Relaxed crystal structures

NbTe5 (Cmcm), relaxed in rev-vdW-DF2:
{"group": "Cmcm", "cell": {"a": 3.776, "b": 14.101, "c": 14.001}, "sites": [["Nb", "4c", 0, 0.1997, 0.25], ["Te", "4c", 0, 0.8529, 0.25], ["Te", "8f", 0, 0.3015, 0.0667], ["Te", "8f", 0, 0.4174, 0.6488]]}

NbWSe4 (P-6m2), relaxed in rev-vdW-DF2:
{"group": "P-6m2", "cell": {"a": 3.374, "c": 12.936}, "sites": [["Nb", "1a", 0, 0, 0], ["W", "1d", "1/3", "2/3", 0.5], ["Se", "2g", 0, 0, 0.3718], ["Se", "2h", "1/3", "2/3", 0.1323]]}

NbWSe4 (Pmmn), relaxed in rev-vdW-DF2:
{"group": "Pmmn", "origin": 2, "cell": {"a": 3.379, "b": 12.882, "c": 5.848}, "sites": [["Nb", "2a", 0.25, 0.25, 0.0734], ["W", "2b", 0.25, 0.75, 0.4066], ["Se", "4e", 0.25, 0.1224, 0.4202], ["Se", "4e", 0.25, 0.8835, 0.0866]]}

NbMoS4 (R3m), relaxed in rev-vdW-DF2:
{"group": "R3m", "cell": {"a": 3.25, "c": 36.182}, "sites": [["Nb", "3a", 0, 0, 0], ["Mo", "3a", 0, 0, 0.4998], ["S", "3a", 0, 0, 0.2892], ["S", "3a", 0, 0, 0.3773], ["S", "3a", 0, 0, 0.7906], ["S", "3a", 0, 0, 0.8757]]}

NbW5 (Cmmm), relaxed in rev-vdW-DF2:
{"group": "Cmmm", "cell": {"a": 4.504, "b": 9.562, "c": 4.505}, "sites": [["Nb", "2a", 0, 0, 0], ["W", "2c", 0.5, 0, 0.5], ["W", "4i", 0, 0.3318, 0], ["W", "4j", 0, 0.1676, 0.5]]}

NbMo5 (Cmmm), relaxed in rev-vdW-DF2:
{"group": "Cmmm", "cell": {"a": 4.482, "b": 9.515, "c": 4.481}, "sites": [["Nb", "2a", 0, 0, 0], ["Mo", "2c", 0.5, 0, 0.5], ["Mo", "4i", 0, 0.3315, 0], ["Mo", "4j", 0, 0.1681, 0.5]]}

NbSe5 (C2/m), relaxed in rev-vdW-DF2:
{"group": "C2/m", "cell": {"a": 12.181, "b": 6.416, "c": 8.355, "beta": 120.45}, "sites": [["Nb", "4g", 0, 0.2472, 0], ["Se", "4i", 0.0674, 0, 0.7977], ["Se", "4i", 0.1688, 0, 0.5076], ["Se", "4i", 0.1972, 0, 0.2383], ["Se", "4i", 0.334, 0, 0.0191], ["Se", "4i", 0.4259, 0, 0.71]]}

NbSe5 (C2/m), no spin, relaxed in rev-vdW-DF2:
{"group": "C2/m", "cell": {"a": 12.154, "b": 6.42, "c": 8.359, "beta": 120.33}, "sites": [["Nb", "4g", 0, 0.2476, 0], ["Se", "4i", 0.0678, 0, 0.7986], ["Se", "4i", 0.1704, 0, 0.5096], ["Se", "4i", 0.1964, 0, 0.238], ["Se", "4i", 0.3331, 0, 0.018], ["Se", "4i", 0.4253, 0, 0.7094]]}

NbSe5 (Cmcm), relaxed in r2SCAN+rVV10:
{"group": "Cmcm", "cell": {"a": 3.525, "b": 13.629, "c": 12.484}, "sites": [["Nb", "4c", 0, 0.1964, 0.25], ["Se", "4c", 0, 0.8391, 0.25], ["Se", "8f", 0, 0.29, 0.063], ["Se", "8f", 0, 0.4255, 0.6572]]}
